Relaxed structures: amorphous Ga37Zn34W20In9 oxide

A learned potential made each cell by melting and quenching, and DFT then relaxed it at 0 K.

A cell of the glass, with its volume free (Ga14In4O61W7Zn13), relaxed in r2SCAN+rVV10:
99
Lattice="10.9023 0 0 0 10.9023 0 0 0 10.9023" pbc="T T T"
O 3.482 9.371 0.076
O 8.54 10.818 0.144
Ga 6.051 3.094 0.276
O 4.159 3.394 0.435
O 10.85 5.323 0.442
O 0.587 9.738 0.439
O 6.487 9.14 0.566
O 5.938 1.331 1.021
O 2.665 1.088 1.181
In 4.981 7.895 1.208
O 10.744 1.85 1.267
Ga 8.085 9.558 1.38
O 8.519 5.42 1.793
O 9.493 8.449 1.759
O 2.049 4.075 1.865
Ga 0.381 8.733 2.027
O 5.865 3.875 2.14
Zn 0.754 5.531 2.186
O 8.36 2.497 2.311
W 3.791 4.118 2.259
Ga 6.883 1.28 2.546
O 1.362 7.308 2.559
Ga 7.003 5.13 2.802
O 3.958 5.813 2.757
O 6.598 7.036 2.799
Zn 8.684 7.102 2.8
O 3.822 8.431 2.785
W 2.169 0.689 2.869
W 10.071 2.377 2.916
O 1.01 10.231 2.944
O 7.663 10.525 2.891
O 10.501 4.09 3.339
O 1.182 1.981 3.582
O 3.867 3.07 3.691
O 3.589 0.299 3.82
W 2.908 7.489 4.141
O 9.651 1.328 4.286
O 6.337 1.387 4.303
O 9.759 6.914 4.341
O 7.71 4.577 4.444
Zn 6.069 7.923 4.451
Zn 9.64 5.001 4.781
O 1.93 6.067 4.835
Zn 5.521 3.004 4.918
O 2.168 8.857 4.976
In 7.953 10.875 4.952
O 9.3 9.298 5.084
Zn 4.886 0.07 5.248
O 4.363 7.316 5.186
O 6.254 9.63 5.523
O 5.364 4.78 5.667
O 7.367 7.173 5.793
Ga 7.112 5.36 6.049
W 9.55 7.817 6.081
O 9.493 5.812 6.542
O 3.483 0.153 6.644
O 0.476 0.318 6.615
Zn 1.829 9.807 6.626
Zn 1.277 6.297 6.677
O 0.345 8.019 6.703
O 8.442 0.821 6.817
O 5.494 2.092 6.759
O 2.871 3.35 6.902
Ga 4.117 4.812 6.978
O 10.3 3.098 7.061
W 10.097 1.325 7.331
Ga 3.744 1.84 7.388
In 6.666 8.505 7.392
O 7.632 4.269 7.484
O 8.731 8.446 7.58
O 2.875 5.915 7.714
Ga 6.407 3.01 8.087
Ga 9.429 4.669 8.127
O 5.621 6.878 8.113
Zn 1.785 4.061 8.333
O 0.376 5.341 8.315
O 2.826 8.93 8.299
Zn 4.18 10.353 8.398
O 5.012 4.231 8.56
O 6.001 10.012 8.606
Zn 3.703 7.266 8.794
O 10.138 1.081 9.061
O 4.049 1.314 9.177
O 1.66 0.053 9.361
Ga 5.684 5.69 9.54
O 9.046 6.328 9.499
O 6.756 2.174 9.65
O 1.648 2.954 9.847
O 9.318 3.697 9.806
Ga 10.877 6.394 9.816
O 1.254 7.654 9.918
W 1.963 9.375 10.07
In 6.635 0.143 10.25
Ga 3.058 2.067 10.525
O 4.444 6.64 10.552
O 6.794 4.782 10.661
Zn 10.347 0.388 10.841
Zn 0.07 3.391 10.765
Ga 8.668 5.109 10.886

A cell of the glass, with its volume free (Ga15In3O64W8Zn13), relaxed in r2SCAN+rVV10:
103
Lattice="11.0679 0 0 0 11.0679 0 0 0 11.0679" pbc="T T T"
In 10.662 1.898 0.138
O 6.957 10.126 0.103
Zn 5.656 4.221 0.232
O 0.164 6.783 0.178
O 8.739 0.744 0.361
Ga 6.911 1.266 0.421
O 2.727 7.559 0.692
W 8.611 9.942 0.834
O 7.13 5.462 0.93
Ga 4.494 6.975 0.947
O 7.093 3.029 1.026
O 4.13 5.16 0.973
O 0.738 0.559 1.169
W 8.657 4.214 1.222
O 4.562 9.285 1.16
O 8.082 8.085 1.255
O 5.416 0.732 1.426
O 2.928 2.857 1.381
W 1.241 7.138 1.569
O 9.682 2.809 1.763
O 1.408 5.393 2.089
O 0.39 8.656 2.2
Ga 3.025 4.438 2.387
O 9.308 5.378 2.403
Zn 1.92 1.589 2.454
O 9.324 10.318 2.492
Ga 0.147 10.461 2.472
W 4.773 10.478 2.521
O 5.435 7.077 2.573
Ga 7.05 7.934 2.811
O 6.728 9.785 2.896
O 3.067 11.03 2.864
O 2.265 7.395 3.443
O 3.88 5.383 3.78
O 4.347 8.96 3.843
O 0.714 0.5 3.856
O 2.18 3.178 3.862
O 5.348 0.418 4.098
O 8.115 7.405 4.165
Zn 9.227 5.747 4.269
W 4.206 7.121 4.256
O 6.106 2.989 4.435
Zn 2.279 10.418 4.638
In 7.279 10.788 4.694
O 8.414 1.46 4.798
Zn 10.381 1.303 4.933
Ga 1.301 7.368 5.061
O 8.418 4.209 5.215
O 10.775 6.411 5.171
O 5.66 6.916 5.3
O 0.957 9.17 5.281
W 7.326 2.87 5.637
O 0.118 3.017 5.552
Ga 4.663 1.015 5.707
W 2.023 3.259 5.688
O 3.143 7.298 5.815
Ga 7.328 7.576 5.833
O 3.682 2.537 6.009
O 3.441 10.789 6.126
O 2.132 4.906 6.247
O 7.055 9.349 6.16
O 10.315 0.162 6.504
O 6.38 0.972 6.451
O 8.38 6.495 6.841
Ga 0.225 9.739 6.859
Ga 10.31 6.659 6.969
O 6.281 3.49 7.1
O 1.119 7.122 7.151
O 1.56 2.43 7.473
O 8.698 2.472 7.487
O 4.373 5.676 7.524
O 10.14 8.47 7.601
In 10.641 3.206 7.657
Zn 6.485 10.48 7.718
W 2.765 6.545 7.817
Zn 3.322 9.79 7.758
Zn 9.222 0.616 8.001
O 1.458 10.298 8.141
O 10.277 5.188 8.222
Ga 5.206 4.355 8.36
Zn 8.241 5.549 8.534
Ga 1.402 0.973 8.65
O 3.356 8.031 8.582
O 8.126 10.329 8.678
Zn 7.359 2.82 8.793
O 4.877 10.396 8.825
Ga 9.057 8.819 9.011
O 10.692 1.444 9.135
O 2.098 5.596 9.154
O 6.764 4.649 9.382
Zn 4.566 1.188 9.508
O 8.351 7.234 9.551
O 6.415 1.515 9.747
O 4.339 3.458 9.758
O 2.718 1.32 9.887
Zn 0.234 5.263 10.053
Zn 5.269 9.329 10.361
O 0.882 3.466 10.47
Ga 2.682 3.091 10.621
O 5.588 7.42 10.59
O 9.382 4.467 10.683
O 9.813 9.407 10.703
Ga 7.323 6.957 11.001

A cell of the glass, with its volume free (Ga13In3O61W8Zn13), relaxed in r2SCAN+rVV10:
98
Lattice="10.7979 0 0 0 10.7979 0 0 0 10.7979" pbc="T T T"
O 5.402 1.369 0.106
In 2.747 7.77 0.226
O 0.92 4.397 0.347
Ga 5.498 3.263 0.351
O 0.704 7.546 0.433
O 6.775 6.349 0.875
O 3.427 5.998 0.95
O 7.055 9.767 0.966
Zn 9.66 0.813 1.122
Ga 10.619 5.996 1.079
O 9.667 2.873 1.217
Zn 10.159 8.728 1.27
Ga 6.71 0.792 1.421
O 7.075 2.751 1.523
O 3.862 8.995 1.491
O 4.34 3.539 1.858
O 9.235 7.118 1.897
Ga 0.549 3.49 2.067
O 10.323 10.262 2.341
Ga 4.178 5.341 2.481
W 7.557 6.426 2.519
O 0.445 5.312 2.723
O 1.991 2.591 2.778
O 5.463 0.826 2.874
O 8.281 0.833 2.873
Ga 8.435 2.998 2.907
Ga 3.869 2.065 2.96
O 8.434 4.921 3.121
W 3.237 9.421 3.113
O 2.872 0.359 3.21
O 5.864 5.452 3.231
O 1.741 8.477 3.31
O 7.159 7.797 3.5
O 10.222 2.996 3.635
Zn 1.422 6.582 3.841
O 3.27 6.025 3.939
W 9.477 10.398 4.032
Ga 6.664 0.971 4.315
O 4.384 8.927 4.377
Zn 1.257 1.889 4.495
O 7.341 2.704 4.452
O 9.889 8.727 4.464
O 4.467 2.612 4.706
Ga 10.554 4.361 4.833
O 10.634 0.573 4.911
In 5.998 4.184 4.935
O 7.841 10.409 4.979
O 0.122 6.145 5.354
O 1.282 3.562 5.515
O 7.504 5.767 5.51
In 4.205 7.127 5.472
O 2.608 0.935 5.823
O 5.648 0.546 5.877
Zn 9.748 7.662 6.01
O 9.377 4.019 6.251
W 4.141 1.547 6.411
O 5.226 5.537 6.375
O 2.372 7.468 6.352
Zn 6.864 9.791 6.651
O 5.614 8.09 6.833
O 8.06 8.055 6.776
O 8.677 1.44 6.89
Ga 1.098 6.285 6.986
W 7.011 6.558 7.01
O 3.861 3.199 7.143
O 6.605 3.297 7.186
Zn 1.915 3.479 7.262
W 8.409 3.051 7.378
O 0.02 7.656 7.719
Zn 1.814 8.73 7.741
O 4.185 0.685 8.047
O 8.146 5.565 8.066
O 1.083 10.433 8.076
Zn 5.105 4.374 8.23
O 1.294 5.033 8.259
O 7.43 10.425 8.437
O 5.858 6.178 8.725
Zn 4.88 7.895 8.705
O 1.668 2.389 8.858
O 9.304 3.089 9.038
O 3.006 7.996 9.053
W 1.525 0.711 9.425
Zn 10.683 4.427 9.44
Zn 9.899 7.575 9.397
O 7.68 7.807 9.526
Ga 4.696 0.162 9.755
O 5.54 9.355 9.766
O 4.263 3.805 9.86
Ga 7.44 5.867 9.942
W 7.613 9.583 10.016
O 6.983 4.001 10.104
O 9.487 5.81 10.317
O 9.474 9.318 10.316
O 2.918 0.023 10.353
O 0.288 0.748 10.644
O 8.117 0.909 10.704
Ga 8.289 2.796 10.692
Zn 2.752 4.463 10.671

A cell of the glass, with its volume free (Ga14In4O61W7Zn13), relaxed in r2SCAN+rVV10:
99
Lattice="10.994 0 0 0 10.994 0 0 0 10.994" pbc="T T T"
O 5.941 1.795 0.325
O 7.083 10.002 0.297
O 9.494 5.907 0.556
W 6.593 6.292 0.637
O 7.272 4.612 0.789
Zn 7.584 0.781 0.875
O 3.344 2.42 0.936
O 0.828 1.794 0.978
O 10.604 8.482 1.079
O 4.937 6.27 1.246
O 4.159 10.924 1.254
O 1.07 5.973 1.382
Ga 5.575 9.728 1.377
Ga 3.015 6.421 1.646
O 9.137 1.407 1.663
W 10.509 6.805 1.692
W 4.567 1.589 1.914
O 7.485 7.174 1.886
W 10.738 1.713 2.399
O 6.303 0.551 2.475
O 5.486 3.288 2.537
O 3.164 4.762 2.622
O 2.737 7.62 2.949
O 5.442 8.882 2.979
O 10.738 3.259 3.158
O 10.028 6.782 3.405
Zn 7.232 8.323 3.394
O 8.469 9.862 3.436
O 0.336 0.405 3.52
O 3.919 1.556 3.595
W 4.45 4.252 3.747
Ga 7.357 0.206 3.924
Ga 3.906 8.46 3.998
O 5.252 5.742 4.056
O 8.305 1.801 4.382
O 2.986 10.023 4.564
O 8.334 4.644 4.806
Ga 1.277 10.539 4.861
Zn 9.114 6.384 5.047
Zn 9.36 9.272 5.027
Zn 4.368 0.249 5.082
O 5.946 3.38 5.245
O 3.35 3.787 5.222
O 7.825 7.843 5.186
O 6.254 10.763 5.345
W 7.778 3.105 5.488
O 0.221 9.129 5.482
O 4.689 8.157 5.643
O 2.219 6.491 6.232
Ga 6.375 7.877 6.323
O 1.061 0.665 6.371
Ga 2.21 4.672 6.422
O 8.903 10.598 6.459
O 10.048 6.735 6.712
O 4.012 1.001 6.811
In 4.801 2.849 6.935
O 8.931 3.253 6.942
O 6.973 1.914 6.977
O 0.679 3.979 7.036
Zn 4.013 6.81 6.967
In 0.879 7.826 7.049
Ga 7.091 10.774 7.015
O 5.915 6.27 7.108
Ga 10.528 10.944 7.241
Zn 10.017 4.867 7.312
O 3.679 4.58 7.647
O 6.706 9.048 7.756
In 2.47 0.309 8.017
O 0.741 9.788 8.165
Ga 8.302 1.864 8.398
Zn 0.391 2.684 8.424
O 3.196 8.022 8.387
O 10.055 1.256 8.485
Zn 6.917 5.86 8.595
Zn 9.406 7.173 8.648
O 8.764 5.386 8.778
O 7.169 0.279 8.893
O 5.103 2.73 9.067
O 0.397 7.16 9.143
O 2.049 1.972 9.175
O 3.992 10.465 9.245
O 9.165 8.967 9.272
Ga 4.053 4.296 9.415
Zn 5.307 0.808 9.594
Ga 7.358 9.284 9.578
O 8.118 2.872 9.911
O 5.677 5.052 9.942
W 3.353 8.743 10.04
O 0.236 3.912 10.084
Zn 1.231 5.734 10.134
O 7.048 7.296 10.116
In 0.064 9.085 10.094
Zn 9.366 4.308 10.374
Ga 6.457 3.381 10.509
O 2.709 4.528 10.563
O 1.938 9.698 10.667
Ga 1.8 2.869 10.798
O 2.773 7.175 10.89
O 4.92 8.642 10.933

A cell of the glass, with its volume free (Ga15In3O64W8Zn13), relaxed in r2SCAN+rVV10:
103
Lattice="11.1253 0 0 0 11.1253 0 0 0 11.1253" pbc="T T T"
Zn 2.074 8.872 0.226
Ga 10.089 10.428 0.452
O 0.731 10.189 0.93
O 4.732 2.389 1.104
O 10.317 4.817 1.069
O 2.998 4.793 1.206
Zn 2.674 2.94 1.266
O 7.53 8.507 1.706
Ga 4.948 9.929 1.665
O 3.137 9.64 1.793
Zn 3.451 6.487 1.92
Ga 1.934 11.02 2.105
O 9.363 11.021 2.125
O 5.435 6.385 2.193
O 5.632 0.26 2.59
O 2.964 1.318 2.601
O 1.112 3.309 2.632
W 10.873 4.502 2.652
W 6.803 7.329 2.812
W 5.089 2.177 2.896
O 6.632 3.024 2.903
O 8.173 6.08 3.012
O 5.413 8.876 3.173
O 0.714 0.219 3.534
O 0.152 6.096 3.453
O 3.948 3.424 3.637
O 9.64 3.642 3.636
O 2.868 6.808 3.683
W 10.126 10.763 3.718
O 10.071 8.982 3.902
Zn 2.168 2.379 4.04
In 7.779 4.198 4.312
Zn 3.84 8.274 4.443
Ga 5.583 10.651 4.383
Zn 4.014 5.238 4.596
O 7.062 7.645 4.63
O 5.183 1.387 4.706
In 9.253 7.246 4.752
O 9.207 0.596 4.854
Ga 1.38 6.474 4.926
O 5.901 4.847 4.996
O 4.012 10.03 5.17
O 2.216 4.881 5.429
O 6.83 10.133 5.654
O 7.485 2.694 5.758
O 4.62 6.923 5.812
O 1.764 2.121 5.852
Zn 5.579 2.923 5.911
O 8.376 5.653 5.865
O 10.91 6.817 5.929
Ga 6.444 6.361 6.072
O 2.074 7.908 6.069
O 0.378 10.554 6.164
O 9.199 8.803 6.458
Ga 8.661 1.742 6.696
Zn 0.288 8.623 6.724
O 10.501 1.984 6.855
Ga 2.186 3.726 6.867
W 0.821 0.914 7.03
O 4.107 3.473 7.01
Zn 9.838 5.548 7.162
Ga 3.431 7.272 7.156
W 7.748 9.619 7.173
In 4.24 10.231 7.172
O 6.819 7.846 7.292
O 8.542 0.096 7.479
O 2.697 0.392 7.566
O 0.39 4.684 7.681
O 6.284 5.373 7.798
O 6.019 10.492 8.164
Ga 4.672 4.67 8.258
O 3.107 5.812 8.255
O 3.876 8.572 8.346
O 8.305 2.629 8.399
O 1.817 2.639 8.454
Zn 1.082 6.359 8.622
O 0.341 8.109 8.64
O 0.594 0.452 8.805
O 9.063 6.454 8.791
Ga 7.215 6.682 8.752
O 8.213 9.143 9.002
Ga 0.57 3.738 9.322
Ga 9.782 8.097 9.363
O 4.241 1.185 9.523
W 2.454 0.842 9.562
Ga 5.788 0.14 9.809
Zn 4.716 8.134 10.023
W 8.627 2.298 10.127
O 4.583 4.405 10.052
O 2.598 10.304 10.119
O 10.33 2.967 10.157
O 1.299 5.19 10.171
O 6.402 7.247 10.266
O 6.794 1.488 10.374
O 9.25 0.61 10.617
Ga 3.073 5.404 10.613
Zn 5.872 3.23 10.919
Zn 7.524 8.735 10.898
O 1.932 1.772 11.017
O 5.564 9.823 11.03
O 7.827 3.597 11.079
O 3.226 7.295 11.119
O 9.613 8.723 11.092

A cell of the glass, with its volume free (Ga14In4O64W8Zn13), relaxed in r2SCAN+rVV10:
103
Lattice="11.071 0 0 0 11.071 0 0 0 11.071" pbc="T T T"
Zn 6.234 2.844 0.09
O 1.728 0.249 0.423
O 8.656 5.79 0.521
Zn 10.876 1.166 0.604
O 5.159 8.424 0.866
In 2.694 2.162 1.001
O 4.635 2.849 1.124
O 8.558 8.549 1.072
O 0.63 2.763 1.194
O 0.187 8.298 1.187
O 3.407 6.104 1.291
O 2.571 8.661 1.292
O 0.184 5.692 1.402
W 1.83 7.018 1.367
Ga 9.85 7.135 1.517
Ga 8.927 10.311 1.49
Ga 1.168 9.957 1.626
O 7.06 3.717 1.711
O 5.283 0.059 1.889
Ga 7.931 5.237 2.22
O 6.339 6.3 2.187
O 10.553 10.937 2.189
W 5.566 7.853 2.504
Ga 5.49 3.388 2.627
Zn 0.543 4.172 2.559
O 7.853 0.069 2.795
O 2.998 1.511 3.052
O 2.416 3.948 3.051
O 9.021 6.617 3.089
O 1.611 6.812 3.19
O 6.623 9.059 3.282
W 6.096 0.115 3.394
O 1.515 10.076 3.423
O 4.094 7.717 3.55
O 5.913 1.938 3.73
O 4.849 4.604 3.883
Zn 0.155 0.262 3.986
O 10.379 3.979 3.972
O 7.801 4.51 4.054
Zn 3.075 9.391 4.111
In 3.087 5.777 4.21
W 2.521 2.556 4.429
O 4.671 10.411 4.433
O 0.952 1.82 4.832
O 6.404 6.976 4.845
Ga 6.284 5.126 4.906
In 8.541 7.456 4.913
W 9.237 3.947 5.295
O 2.14 4.33 5.416
O 10.6 7.83 5.35
O 8.637 2.306 5.502
O 3.787 2.102 5.626
O 6.564 0.407 5.757
Zn 5.754 2.187 5.79
O 10.626 10.631 5.771
O 2.117 9.08 5.871
O 8.725 5.686 6.085
O 3.793 6.666 6.124
W 0.387 9.12 6.241
O 6.292 3.958 6.281
Ga 5.453 7.437 6.392
Zn 4.795 10.733 6.392
O 10.42 3.93 6.725
Zn 8.17 0.837 6.772
Ga 1.11 4.381 6.896
O 8.063 8.169 6.899
O 5.357 9.05 7.217
O 6.217 6.21 7.602
O 3.346 0.075 7.656
Ga 8.14 6.362 7.745
O 1.545 2.866 7.822
O 1.442 5.992 7.751
O 4.095 4.464 7.931
Ga 3.311 6.166 7.85
O 0.274 8.848 8.021
O 9.482 1.414 8.12
Ga 7.028 9.225 8.054
O 5.959 2.446 8.208
W 6.025 4.202 8.275
O 7.465 10.918 8.441
Ga 11.032 2.239 8.523
O 7.854 4.601 8.543
Zn 3.095 3.102 8.914
O 0.947 0.562 9.026
O 9.232 6.94 9.146
In 0.19 7.068 9.09
W 2.674 0.076 9.299
O 3.966 6.798 9.444
Ga 8.443 0.913 9.595
O 6.552 8.352 9.636
O 10.591 3.627 9.707
O 3.613 1.464 9.946
O 3.363 9.554 9.865
O 5.649 4.507 10.071
Ga 4.737 8.324 10.08
Zn 8.813 4.157 10.258
O 7.855 2.435 10.393
O 2.59 3.865 10.619
O 1.453 6.564 10.562
Zn 7.96 7.483 10.621
Zn 3.973 5.212 10.769
Zn 0.764 4.428 10.91
O 9.378 0.134 10.972
